Relaxed structures from a DFT study of the aqueous equilibrium [Zn(H2PO4)(H2O)5]⁺ + H2PO4⁻ ⇌ [Zn(H2PO4)2(H2O)3] + 2 H2O; ligand, in any protonation state: phosphate

They can include metastable forms and fragments. Learned potentials proposed many of the starting structures.

A dissolved species (12 H, 12 O, 2 P and 1 Zn atoms, singlet), relaxed in B3LYP-D4 in a continuum of water:
27
pbc="F F F"
Zn 0.603 0.648 0.628
O -1.188 0.88 -2.926
P 0.142 0.12 -2.467
O 0.755 0.993 -1.403
O 1.085 0.067 -3.757
O -0.139 -1.312 -2.106
O -1.433 0.337 0.6
P -2.256 -0.918 0.78
O -2.257 -1.758 -0.572
O -3.657 -0.796 1.264
O -1.368 -1.797 1.826
O 2.704 1.001 0.949
O 0.495 0.201 2.754
O 0.369 2.744 1.009
O 1.121 -1.453 0.341
H 1.339 -0.098 3.129
H 0.034 2.931 1.901
H 0.772 -1.646 -0.56
H 3.257 0.281 0.603
H 1.383 0.935 -4.08
H -1.45 -1.618 -1.151
H 0.548 -1.963 0.941
H -1.708 0.415 -3.604
H -0.267 3.163 0.407
H -0.108 -0.564 2.825
H 3.034 1.806 0.517
H -1.81 -2.598 2.153

A dissolved species (10 H, 11 O, 2 P and 1 Zn atoms, singlet), relaxed in B3LYP-D4 in a continuum of water:
24
pbc="F F F"
Zn 0.591 1.004 -0.445
O -1.282 1.249 0.163
P -2.262 0.177 0.601
O -3.594 0.973 0.957
O -2.51 -0.932 -0.383
O -1.819 -0.423 2.008
O 1.113 -0.894 -0.81
P 0.657 -2.081 0.027
O -0.638 -2.736 -0.594
O 1.663 -3.298 -0.173
O 0.459 -1.735 1.484
O 0.106 1.249 -2.511
O 1.707 2.732 -0.588
O 1.33 0.854 1.579
H -4.363 0.411 1.152
H -0.987 -0.975 1.929
H -1.426 -2.098 -0.557
H 2.572 -3.124 0.125
H 0.747 0.848 -3.122
H -0.001 2.164 -2.816
H 2.035 2.96 -1.474
H 2.466 2.818 0.012
H 1.143 -0.094 1.786
H 2.293 0.952 1.651

A dissolved species (12 H, 12 O, 2 P and 1 Zn atoms, singlet), relaxed in B3LYP-D4 in a continuum of water:
27
pbc="F F F"
Zn 0.72 0.724 0.448
O -0.013 -1.231 -2.354
P 0.018 0.38 -2.636
O 0.949 0.917 -1.573
O -1.468 0.86 -2.302
O 0.312 0.651 -4.064
O -1.351 0.262 0.338
P -2.085 -1.017 0.704
O -2.011 -2.012 -0.542
O -3.489 -0.941 1.176
O -1.131 -1.684 1.834
O 2.785 1.232 0.806
O 0.549 0.432 2.559
O 0.272 2.802 0.678
O 1.345 -1.354 0.264
H 1.396 0.241 2.993
H -0.391 2.982 1.364
H 1.087 -1.651 -0.629
H 3.407 0.635 0.359
H -1.645 0.76 -1.329
H -1.261 -1.823 -1.155
H 0.814 -1.897 0.873
H -0.21 -1.763 -3.144
H -0.095 3.187 -0.136
H 0.002 -0.372 2.673
H 3.019 2.122 0.495
H -1.521 -2.442 2.302

A dissolved species (12 H, 12 O, 2 P and 1 Zn atoms, singlet), relaxed in B3LYP-D4 in a continuum of water:
27
pbc="F F F"
Zn 0.004 -0.698 0.771
O 2.692 0.481 -2.679
P 1.801 0.711 -1.378
O 1.426 -0.601 -0.741
O 2.757 1.414 -0.294
O 0.675 1.62 -1.773
O -1.499 -1.289 -0.474
P -2.402 -0.539 -1.427
O -1.553 0.274 -2.502
O -3.439 -1.314 -2.159
O -3.079 0.601 -0.485
O 0.602 -2.729 1.13
O 1.573 0.047 2.088
O -0.666 1.408 0.689
O -1.235 -0.918 2.513
H 3.456 -0.11 -2.558
H 2.999 2.336 -0.488
H -0.751 0.775 -2.178
H -3.699 1.185 -0.954
H 1.43 -2.962 0.679
H 0.753 -2.938 2.066
H 1.233 0.601 2.81
H 2.146 0.637 1.563
H -0.267 1.781 -0.127
H -1.621 1.366 0.482
H -1.16 -0.187 3.148
H -2.176 -0.951 2.276

A dissolved species (10 H, 11 O, 2 P and 1 Zn atoms, singlet), relaxed in B3LYP-D4 in a continuum of water:
24
pbc="F F F"
Zn -0.835 -0.628 -0.234
O -1.48 1.238 0
P -0.612 2.33 0.598
O 0.517 2.827 -0.256
O -1.616 3.498 0.99
O -0.068 1.84 2.021
O 0.997 -0.296 0.675
P 2.428 -0.156 0.162
O 3.512 -0.466 1.13
O 2.587 1.274 -0.49
O 2.574 -1.102 -1.152
O -1.242 -1.97 1.289
O -2.733 -1.136 -1.09
O -0.012 -1.206 -2.024
H -1.189 4.343 1.216
H 0.466 1.02 1.889
H 1.775 1.882 -0.423
H 2.968 -1.97 -0.958
H -1.808 -2.727 1.065
H -0.451 -2.338 1.718
H -2.889 -2.086 -1.22
H -3.488 -0.824 -0.564
H 0.961 -1.325 -1.926
H -0.361 -2.023 -2.415

A dissolved species with 12 outer waters (36 H, 24 O, 2 P and 1 Zn atoms, singlet), relaxed in B3LYP-D4 in a continuum of water:
63
pbc="F F F"
Zn 0.828 0.219 0.077
O -0.774 -0.751 -3.79
P 0.475 -1.105 -2.889
O 0.821 0.085 -2.002
O 1.616 -1.354 -3.95
O 0.282 -2.397 -2.129
O -1.144 -0.427 0.164
P -1.829 -1.71 0.584
O -1.869 -2.714 -0.647
O -3.227 -1.565 1.11
O -0.857 -2.366 1.667
O 2.827 0.893 0.254
O 0.657 0.153 2.273
O 0.245 2.253 -0.021
O 1.527 -1.888 0.196
H 1.442 0.532 2.731
H 0.397 2.763 0.817
H 1.162 -2.253 -0.653
H 3.467 0.15 0.117
H 1.875 -0.549 -4.509
H -1.059 -2.636 -1.243
H 0.988 -2.31 0.893
H -1.611 -0.396 -3.342
H -0.714 2.322 -0.213
H 0.533 -0.76 2.582
H 3.081 1.625 -0.375
H -1.186 -3.228 2.088
O -1.786 -4.57 2.723
H -1.585 -4.648 3.668
H -2.757 -4.367 2.674
O -1.432 1.77 3.125
H -0.761 1.102 2.847
H -1.541 1.636 4.079
O -3.02 0.174 -2.861
H -3.568 -0.552 -2.526
H -2.922 0.793 -2.095
O 3.479 2.883 -1.416
H 2.772 2.821 -2.106
H 3.33 3.733 -0.974
O 2.762 1.751 2.843
H 3.003 1.503 1.918
H 3.577 1.718 3.364
O 2.3 0.767 -5.323
H 1.741 0.884 -6.107
H 2.011 1.469 -4.688
O 4.218 -1.416 -0.061
H 4.771 -1.679 0.69
H 3.335 -1.816 0.111
O -4.339 -3.739 2.292
H -4.008 -2.905 1.869
H -4.826 -3.451 3.078
O 0.645 3.535 2.349
H 1.43 3.026 2.646
H -0.115 3.077 2.768
O -2.457 1.706 -0.658
H -3.128 1.808 0.048
H -2.003 0.869 -0.371
O 1.523 2.355 -3.244
H 1.173 1.562 -2.756
H 0.776 2.967 -3.329
O -3.836 1.114 1.787
H -3.026 1.362 2.285
H -3.687 0.17 1.558

A dissolved species with 12 outer waters (34 H, 23 O, 2 P and 1 Zn atoms, singlet), relaxed in B3LYP-D4 in a continuum of water:
60
pbc="F F F"
Zn 1.129 0.118 -0.155
O -0.811 0.052 0.314
P -1.723 -1.105 0.71
O -3.09 -0.533 1.228
O -1.891 -2.13 -0.385
O -1.18 -1.792 2.036
O 1.816 -1.704 -0.664
P 1.467 -3.021 0.035
O 0.238 -3.685 -0.722
O 2.63 -4.054 -0.155
O 1.17 -2.853 1.504
O 0.764 0.474 -2.273
O 1.982 1.969 -0.118
O 1.674 -0.169 1.882
H -3.809 -0.326 0.519
H -0.287 -2.243 1.911
H -0.605 -3.139 -0.653
H 3.054 -4.095 -1.082
H 1.468 0.127 -2.852
H 0.676 1.439 -2.457
H 1.525 2.574 -0.75
H 2.002 2.436 0.759
H 1.666 -1.142 2.015
H 2.559 0.18 2.166
O 2.445 -1.773 -3.297
H 1.656 -2.061 -3.781
H 2.169 -1.763 -2.346
O -1.853 2.391 -0.672
H -1.462 1.548 -0.339
H -2.495 2.082 -1.35
O 3.886 1.113 2.725
H 4.606 1.164 2.079
H 3.403 1.965 2.638
O -4.892 -0.012 -0.502
H -4.436 0.402 -1.283
H -5.494 0.668 -0.162
O 3.736 -4.095 -2.503
H 3.336 -3.307 -2.946
H 3.454 -4.858 -3.032
O -0.034 1.653 3.218
H -0.88 1.859 2.751
H 0.394 0.932 2.709
O 0.383 3.131 -1.979
H -0.504 3.011 -1.546
H 0.346 3.946 -2.501
O -1.6 -0.917 -2.856
H -0.757 -0.437 -2.706
H -1.735 -1.414 -2.015
O -2.532 2.206 2.109
H -2.844 1.286 2.007
H -2.404 2.493 1.182
O -3.431 1.029 -2.517
H -2.77 0.313 -2.732
H -3.826 1.302 -3.358
O 2.046 3.137 2.321
H 1.225 2.766 2.738
H 2.01 4.099 2.428
O -1.335 -0.519 4.602
H -0.891 0.311 4.336
H -1.344 -1.029 3.769
